Relaxed structures: P4/mmm K2PdCl4(111) on Pmn21 Cu3AsS4(110)

2 cells of K2PdCl4(111) on 2 of Cu3AsS4(110), with [1-10] along [1-10]; the film is strained by −1.8% and −4.2% in the plane and +2.4% along its normal. The learned potential PET-MAD placed the film on the substrate, for up to three pairs of terminations. DFT then relaxed up to 6 Å on each side of the interface, with the rest of the substrate held and the rest of the film rigid, and the same atoms of each slab alone.

The interface (20 As, 48 Cl, 60 Cu, 24 K, 12 Pd and 80 S atoms), relaxed in r2SCAN+rVV10:
244
Lattice="0 9.7234 0 -12.2147 0 0 0 0 57.6" pbc="T T F"
S -8.43 2.035 7.059
S -2.322 2.035 7.059
S -11.442 4.373 7.531
S -5.334 4.373 7.531
Cu -6.359 2.414 7.719
Cu -0.252 2.414 7.719
Cu -9.362 3.802 8.02
Cu -3.254 3.802 8.02
S -8.457 8.398 8.193
S -2.35 8.398 8.193
S -11.434 0.653 8.562
S -5.327 0.653 8.562
As -9.17 0.705 8.661
As -3.062 0.705 8.661
Cu -6.393 8.487 8.902
Cu -0.286 8.487 8.902
As -12.195 4.949 9.522
As -6.088 4.949 9.522
S -8.327 5.043 9.499
S -2.22 5.043 9.499
Cu -9.1 7.124 9.933
Cu -2.992 7.124 9.933
S -11.358 6.981 9.98
S -5.251 6.981 9.98
Cu -6.148 1.437 10.561
Cu -0.041 1.437 10.561
S -8.419 1.427 10.675
S -2.312 1.427 10.675
Cu -9.171 3.56 11.038
Cu -3.063 3.56 11.038
S -11.45 3.526 11.074
S -5.343 3.526 11.074
S -8.366 7.721 11.971
Cu -6.112 7.721 11.961
S -2.259 7.721 11.971
Cu -0.004 7.721 11.961
S -11.461 0.115 12.281
Cu -9.205 0.062 12.313
S -5.354 0.115 12.281
Cu -3.098 0.062 12.313
S -8.408 4.242 13.125
S -2.3 4.242 13.125
Cu -6.151 4.267 13.069
Cu -0.044 4.267 13.069
S -11.397 6.306 13.539
As -9.159 6.324 13.519
S -5.29 6.306 13.539
As -3.052 6.324 13.519
As -12.213 0.792 14.288
S -8.344 0.81 14.268
As -6.106 0.792 14.288
S -2.236 0.81 14.268
Cu -9.205 2.849 14.738
Cu -3.098 2.849 14.738
S -11.461 2.874 14.682
S -5.354 2.874 14.682
S -8.408 7.001 15.526
S -2.3 7.001 15.526
Cu -6.151 7.054 15.494
Cu -0.044 7.054 15.494
S -11.436 9.144 15.865
Cu -9.167 9.139 15.87
S -5.329 9.144 15.865
Cu -3.06 9.139 15.87
S -8.382 3.506 16.757
Cu -6.113 3.51 16.752
S -2.275 3.506 16.757
Cu -0.006 3.51 16.752
S -11.461 5.648 17.096
Cu -9.205 5.596 17.128
S -5.354 5.648 17.096
Cu -3.098 5.596 17.128
S -8.408 0.052 17.94
Cu -6.151 0.077 17.884
S -2.3 0.052 17.94
Cu -0.044 0.077 17.884
As -9.159 2.134 18.334
As -3.052 2.134 18.334
S -11.397 2.116 18.354
S -5.29 2.116 18.354
As -12.213 6.326 19.103
S -8.344 6.344 19.083
As -6.106 6.326 19.103
S -2.236 6.344 19.083
S -11.461 8.408 19.497
S -5.354 8.408 19.497
Cu -9.205 8.383 19.553
Cu -3.098 8.383 19.553
S -8.408 2.811 20.341
S -2.3 2.811 20.341
Cu -6.151 2.864 20.309
Cu -0.044 2.864 20.309
Cu -9.167 4.95 20.685
Cu -3.06 4.95 20.685
S -11.436 4.954 20.68
S -5.329 4.954 20.68
S -8.382 9.039 21.572
Cu -6.113 9.043 21.567
S -2.275 9.039 21.572
Cu -0.006 9.043 21.567
Cu -9.205 1.406 21.944
Cu -3.098 1.406 21.944
S -11.461 1.459 21.911
S -5.354 1.459 21.911
Cu -6.151 5.611 22.699
Cu -0.044 5.611 22.699
S -8.408 5.585 22.755
S -2.3 5.585 22.755
As -9.159 7.667 23.149
As -3.052 7.667 23.149
S -11.397 7.65 23.169
S -5.29 7.65 23.169
As -12.213 2.136 23.919
As -6.106 2.136 23.919
S -8.344 2.154 23.898
S -2.236 2.154 23.898
S -11.461 4.218 24.312
S -5.354 4.218 24.312
Cu -9.205 4.193 24.368
Cu -3.098 4.193 24.368
Cu -6.148 8.376 25.13
Cu -0.044 8.377 25.125
S -8.399 8.321 25.161
S -2.295 8.344 25.173
Cu -9.173 0.718 25.445
S -11.433 0.747 25.48
S -5.306 0.736 25.47
Cu -3.043 0.754 25.493
S -2.271 4.939 26.342
S -8.374 4.918 26.355
Cu -6.104 4.868 26.406
Cu -0.003 4.86 26.397
S -11.456 7.003 26.737
S -5.344 7.016 26.749
Cu -9.21 6.999 26.865
Cu -3.088 7.015 26.868
S -8.306 1.419 27.435
Cu -6.038 1.328 27.519
Cu -0.043 1.363 27.504
S -2.297 1.438 27.552
S -11.379 3.401 27.938
S -5.252 3.412 27.946
As -9.127 3.455 27.864
As -3.011 3.52 27.906
Cu -9.404 9.627 28.549
As -12.209 7.743 28.749
S -8.364 7.728 28.84
As -6.093 7.743 28.768
S -2.259 7.913 28.793
S -11.494 0.053 29.189
Cu -3.202 0.18 29.217
S -5.435 0.055 29.276
Cu -6.319 4.604 29.432
Cu -0.141 4.661 29.411
Cu -3.278 6.194 29.674
S -8.406 4.009 29.846
S -2.249 4.234 29.856
Cu -9.334 6.084 30
S -11.495 6.44 30.414
S -5.367 6.384 30.361
Cl -2.448 1.083 31.295
Cl -8.256 6.203 32.163
Cl -4.219 3.505 32.786
K -1 8.554 32.837
Pd -4.096 1.189 32.93
K -1.181 3.58 32.965
Cl -10.311 3.842 33.148
Cl -4.043 8.605 33.089
K -7.099 8.695 33.105
K -7.254 3.585 33.17
Pd -10.242 6.161 33.301
Cl -10.188 8.487 33.297
Cl -0.017 6.126 34.488
Cl -5.765 1.268 34.551
Cl -0.053 1.242 34.678
Cl -6.039 6.104 34.805
Pd -1.781 1.25 36.21
Cl -1.782 3.564 36.189
K -10.953 3.696 36.241
Cl -1.748 8.668 36.234
K -4.795 3.699 36.26
Cl -7.859 3.793 36.263
Pd -7.839 6.111 36.26
Cl -7.826 8.426 36.27
K -10.935 8.549 36.284
K -4.77 8.53 36.258
Cl -3.519 1.253 37.738
Cl -9.626 6.114 37.738
Cl -9.773 1.263 37.942
Cl -3.665 6.125 37.942
Pd -11.543 1.258 39.435
Cl -11.532 3.566 39.445
K -8.49 3.692 39.434
K -2.381 3.688 39.436
Cl -5.446 3.812 39.428
Pd -5.436 6.12 39.435
Cl -5.425 8.428 39.445
K -8.488 8.55 39.436
K -2.383 8.553 39.434
Cl -11.553 8.673 39.428
Cl -1.1 1.253 40.929
Cl -7.207 6.114 40.929
Cl -7.354 1.263 41.133
Cl -1.246 6.125 41.133
Pd -9.124 1.258 42.626
Cl -9.113 3.566 42.636
K -12.176 3.688 42.627
K -6.071 3.692 42.625
Cl -3.026 3.812 42.619
Pd -3.017 6.12 42.626
Cl -3.005 8.428 42.636
K -6.069 8.55 42.627
K -12.178 8.553 42.625
Cl -9.134 8.673 42.619
Cl -10.896 1.253 44.12
Cl -4.788 6.114 44.12
Cl -4.934 1.263 44.324
Cl -11.042 6.125 44.324
Pd -6.715 1.262 45.803
Cl -6.71 3.576 45.816
K -9.767 3.708 45.823
K -3.658 3.674 45.825
Cl -0.607 3.807 45.8
Pd -0.608 6.123 45.803
Cl -0.602 8.438 45.816
K -9.766 8.535 45.825
K -3.66 8.569 45.823
Cl -6.714 8.669 45.8
Cl -8.495 1.259 47.287
Cl -2.388 6.121 47.287
Cl -2.499 1.26 47.634
Cl -8.606 6.121 47.634
K -7.341 3.594 48.979
Cl -10.422 3.798 49.047
K -1.231 3.788 48.971
K -1.234 8.456 48.979
K -7.339 8.649 48.971
Cl -4.315 8.66 49.047
Pd -4.347 1.257 49.05
Cl -4.313 3.575 49.061
Pd -10.455 6.119 49.05
Cl -10.42 8.437 49.061
Cl -6.117 1.255 50.536
Cl -0.01 6.116 50.536

The strained slab of P4/mmm K2PdCl4(111) alone (48 Cl, 24 K and 12 Pd atoms), relaxed in r2SCAN+rVV10:
84
Lattice="0 9.7234 0 -12.2147 0 0 0 0 33.6" pbc="T T F"
Cl -2.341 1.261 7.319
Cl -8.45 6.12 7.317
Pd -4.108 1.259 8.799
Cl -4.139 3.577 8.805
K -1.108 3.601 8.842
Cl -10.247 3.803 8.805
K -7.215 3.781 8.841
Pd -10.215 6.121 8.798
Cl -10.237 8.44 8.81
K -7.205 8.456 8.837
K -1.097 8.649 8.839
Cl -4.13 8.664 8.81
Cl -5.949 1.257 10.224
Cl -12.055 6.123 10.225
Cl -12.164 1.263 10.553
Cl -6.057 6.12 10.553
Pd -1.725 1.26 12.033
Cl -1.726 3.572 12.029
K -10.887 3.716 11.991
K -4.779 3.665 11.991
Cl -7.833 3.807 12.022
Pd -7.833 6.119 12.033
Cl -7.829 8.431 12.03
K -10.882 8.531 11.991
K -4.776 8.575 11.99
Cl -1.721 8.671 12.024
Cl -3.508 1.255 13.507
Cl -9.616 6.117 13.507
Cl -9.762 1.266 13.711
Cl -3.655 6.128 13.711
Pd -11.532 1.261 15.204
Cl -11.521 3.569 15.214
K -8.479 3.695 15.203
K -2.37 3.691 15.205
Cl -5.435 3.814 15.197
Pd -5.425 6.123 15.204
Cl -5.414 8.431 15.214
K -8.477 8.553 15.205
K -2.372 8.556 15.203
Cl -11.542 8.676 15.197
Cl -1.089 1.255 16.698
Cl -7.197 6.117 16.698
Cl -7.343 1.266 16.902
Cl -1.235 6.128 16.902
Pd -9.113 1.261 18.395
Cl -9.102 3.569 18.405
K -12.165 3.691 18.396
K -6.06 3.695 18.394
Cl -3.016 3.814 18.388
Pd -3.006 6.123 18.395
Cl -2.995 8.431 18.405
K -12.168 8.556 18.394
K -6.058 8.553 18.396
Cl -9.123 8.676 18.388
Cl -10.885 1.255 19.889
Cl -4.777 6.117 19.889
Cl -4.924 1.266 20.093
Cl -11.031 6.128 20.093
Pd -6.705 1.264 21.572
Cl -6.699 3.579 21.585
K -9.757 3.71 21.592
K -3.647 3.676 21.594
Cl -0.596 3.81 21.569
Pd -0.597 6.126 21.572
Cl -0.592 8.441 21.585
K -9.755 8.538 21.594
K -3.649 8.572 21.592
Cl -6.703 8.672 21.569
Cl -8.484 1.262 23.056
Cl -2.377 6.124 23.056
Cl -2.488 1.262 23.403
Cl -8.595 6.124 23.403
K -7.331 3.597 24.748
K -1.221 3.791 24.74
K -1.223 8.459 24.748
K -7.328 8.652 24.74
Pd -4.337 1.26 24.819
Cl -4.302 3.578 24.83
Cl -10.411 3.801 24.816
Pd -10.444 6.122 24.819
Cl -10.409 8.44 24.83
Cl -4.304 8.662 24.816
Cl -6.106 1.257 26.305
Cl 0.001 6.119 26.305
